Relaxed structures: PbBi2Te4 on BiOI

In the stack, the two sheets are strained by up to about 3% to share a cell.

The stack (Bi46I24O24Pb11Te44), relaxed in r2SCAN+rVV10:
149
Lattice="11.8381 0 0 0.4143 15.9504 0 0 0 35.2471" pbc="T T F"
I 1.972 -0.001 6.983
I 5.919 0 6.983
I 9.866 0 6.983
I 2.076 3.987 6.983
I 6.023 3.987 6.983
I 9.969 3.987 6.983
I 2.179 7.975 6.983
I 6.127 7.975 6.984
I 10.073 7.975 6.982
I 2.283 11.963 6.983
I 6.23 11.964 6.984
I 10.177 11.963 6.982
Bi 0.051 1.993 8.848
Bi 3.998 1.994 8.849
Bi 7.945 1.992 8.848
Bi 0.155 5.981 8.847
Bi 4.102 5.982 8.848
Bi 8.047 5.981 8.848
Bi 0.258 9.97 8.848
Bi 4.206 9.97 8.848
Bi 8.15 9.97 8.848
Bi 4.31 13.957 8.849
Bi 8.255 13.956 8.849
Bi 12.199 13.957 8.848
O 3.946 0 10.074
O 7.889 0 10.073
O 2.025 1.991 10.085
O 5.971 1.994 10.09
O 9.913 1.993 10.085
O 4.051 3.987 10.07
O 7.992 3.987 10.072
O 11.938 3.985 10.069
O 2.128 5.981 10.081
O 6.076 5.981 10.087
O 10.017 5.981 10.087
O 4.155 7.977 10.067
O 8.102 7.976 10.071
O 12.043 7.975 10.07
O 2.233 9.971 10.085
O 6.181 9.971 10.085
O 10.124 9.968 10.088
O 0.312 11.962 10.073
O 4.257 11.965 10.071
O 8.206 11.965 10.071
O 2.337 13.956 10.088
O 6.283 13.959 10.088
O 10.226 13.955 10.087
O 0.415 15.948 10.072
Bi 1.974 0 11.308
Bi 9.865 0 11.315
Bi 2.078 3.986 11.306
Bi 6.025 3.985 11.307
Bi 9.969 3.987 11.309
Bi 2.179 7.976 11.305
Bi 6.126 7.975 11.307
Bi 10.07 7.977 11.306
Bi 2.282 11.964 11.307
Bi 6.23 11.963 11.312
Bi 10.173 11.965 11.312
Bi 6.336 15.948 11.311
I 4.093 5.996 13.141
I 4.224 9.973 13.149
I 3.982 2.005 13.182
I 7.938 1.989 13.194
I 11.872 1.983 13.164
I 0.156 5.96 13.156
I 8.044 5.988 13.192
I 0.271 9.956 13.187
I 8.158 9.984 13.182
I 4.318 13.957 13.189
I 8.26 13.961 13.185
I 12.197 13.953 13.194
Te 5.362 1.157 16.918
Te 1.099 2.625 16.93
Te 8.66 4.062 16.914
Te 4.394 5.505 16.95
Te 11.958 6.98 16.938
Te 7.685 8.405 16.92
Te 3.41 9.863 16.943
Te 10.987 11.324 16.913
Te 6.722 12.757 16.909
Te 2.46 14.219 16.918
Te 10.035 15.668 16.901
Bi 0.309 0.168 18.587
Bi 7.884 1.617 18.585
Bi 3.616 3.067 18.601
Bi 11.183 4.52 18.594
Bi 6.925 5.97 18.596
Bi 2.649 7.422 18.609
Bi 10.221 8.874 18.593
Bi 5.958 10.323 18.592
Bi 1.683 11.774 18.595
Bi 9.261 13.22 18.582
Bi 4.992 14.669 18.586
Te 2.832 0.651 20.627
Te 10.406 2.107 20.624
Te 6.142 3.552 20.631
Te 1.871 5.001 20.627
Te 9.444 6.457 20.625
Te 5.175 7.903 20.627
Te 0.905 9.357 20.622
Te 8.474 10.809 20.623
Te 4.208 12.254 20.623
Te 11.778 13.709 20.622
Te 7.513 15.156 20.626
Pb 5.358 1.137 22.579
Pb 1.09 2.586 22.581
Pb 8.659 4.035 22.58
Pb 4.395 5.486 22.581
Pb 11.964 6.935 22.583
Pb 7.697 8.386 22.582
Pb 3.432 9.838 22.583
Pb 11.001 11.288 22.584
Pb 6.736 12.738 22.581
Pb 2.469 14.188 22.582
Pb 10.038 15.638 22.58
Te 0.311 0.168 24.539
Te 7.882 1.619 24.538
Te 3.614 3.069 24.54
Te 11.187 4.519 24.539
Te 6.919 5.969 24.538
Te 2.651 7.419 24.538
Te 10.223 8.87 24.536
Te 5.954 10.319 24.537
Te 1.687 11.768 24.537
Te 9.259 13.219 24.536
Te 4.991 14.668 24.538
Bi 2.833 0.654 26.57
Bi 10.403 2.102 26.571
Bi 6.136 3.553 26.571
Bi 1.869 5.003 26.569
Bi 9.442 6.452 26.571
Bi 5.173 7.902 26.571
Bi 0.907 9.353 26.571
Bi 8.478 10.803 26.572
Bi 4.211 12.254 26.571
Bi 11.782 13.703 26.571
Bi 7.514 15.154 26.571
Te 5.364 1.108 28.238
Te 1.096 2.559 28.237
Te 8.667 4.009 28.238
Te 4.401 5.459 28.238
Te 11.971 6.91 28.237
Te 7.704 8.36 28.238
Te 3.437 9.809 28.238
Te 11.008 11.259 28.238
Te 6.741 12.709 28.238
Te 2.474 14.158 28.237
Te 10.044 15.609 28.238
